Relaxed structures from a DFT study of GaCl3 adsorbed on Si(100)-(2×1), with one H on each dimer atom

They can include metastable forms and reference structures, such as a clean host or a free molecule. Learned potentials proposed many of the starting structures, and made any amorphous part.

A slab (Cl3GaH24Si56), relaxed in r2SCAN+rVV10 with the first 32 atoms held:
84
Lattice="10.8715 0 0 0 10.8715 0 0 0 31" pbc="T T F"
H 0.806 0.806 5.006
H 6.239 0.804 5
H 1.912 1.912 5.006
H 7.35 1.914 5
H 3.524 3.524 5.006
H 8.957 3.522 5
H 4.63 4.63 5.006
H 10.068 4.632 5
H 0.804 6.239 5
H 6.242 6.242 5.006
H 7.348 7.348 5.006
H 1.914 7.35 5
H 3.522 8.957 5
H 8.959 8.959 5.006
H 4.632 10.068 5
H 10.066 10.066 5.006
Si 0 0 5.928
Si 5.436 0 5.928
Si 2.718 2.718 5.928
Si 8.154 2.718 5.928
Si 0 5.436 5.928
Si 5.436 5.436 5.928
Si 2.718 8.154 5.928
Si 8.154 8.154 5.928
Si 4.077 1.359 7.287
Si 9.513 1.359 7.287
Si 1.359 4.077 7.287
Si 6.795 4.077 7.287
Si 4.077 6.795 7.287
Si 9.513 6.795 7.287
Si 1.359 9.513 7.287
Si 6.795 9.513 7.287
Si 8.13 0.024 8.645
Si 5.459 2.695 8.645
Si 10.849 2.742 8.643
Si 8.177 5.412 8.642
Si 2.695 5.459 8.645
Si 0.024 8.13 8.643
Si 5.412 8.177 8.643
Si 2.742 10.849 8.642
Si 1.357 1.356 9.915
Si 4.077 4.077 9.922
Si 6.798 6.797 9.915
Si 9.514 9.512 9.916
Si 6.793 1.361 10.087
Si 9.511 4.077 10.083
Si 1.36 6.794 10.086
Si 4.077 9.514 10.083
Si 2.72 2.709 11.234
Si 5.445 5.434 11.234
Si 8.157 8.153 11.232
Si 0 10.868 11.232
Si 8.156 2.718 11.487
Si 10.863 5.442 11.484
Si 2.712 8.162 11.484
Si 5.436 10.869 11.487
Si 9.591 1.279 12.722
Si 3.994 1.424 12.732
Si 1.406 3.979 12.717
Si 6.73 4.16 12.732
Si 4.174 6.748 12.717
Si 9.431 6.875 12.733
Si 6.875 9.434 12.722
Si 1.279 9.594 12.733
Si 3.259 4.895 13.83
Si 4.958 3.196 13.947
Si 8.661 10.365 13.945
Si 2.208 0.503 13.967
Si 0.496 2.199 13.965
Si 7.651 5.946 13.967
Si 5.955 7.658 13.965
Si 10.365 8.661 13.953
H 2.799 5.352 15.231
H 0.08 2.595 15.338
H 5.311 2.842 15.347
H 5.56 8.073 15.338
H 10.744 8.282 15.345
H 8.277 10.748 15.335
H 2.59 0.107 15.351
H 8.047 5.564 15.351
Ga 3.151 5 17.009
Cl 2.652 2.927 17.11
Cl 5.224 5.5 17.11
Cl 1.732 6.417 17.709
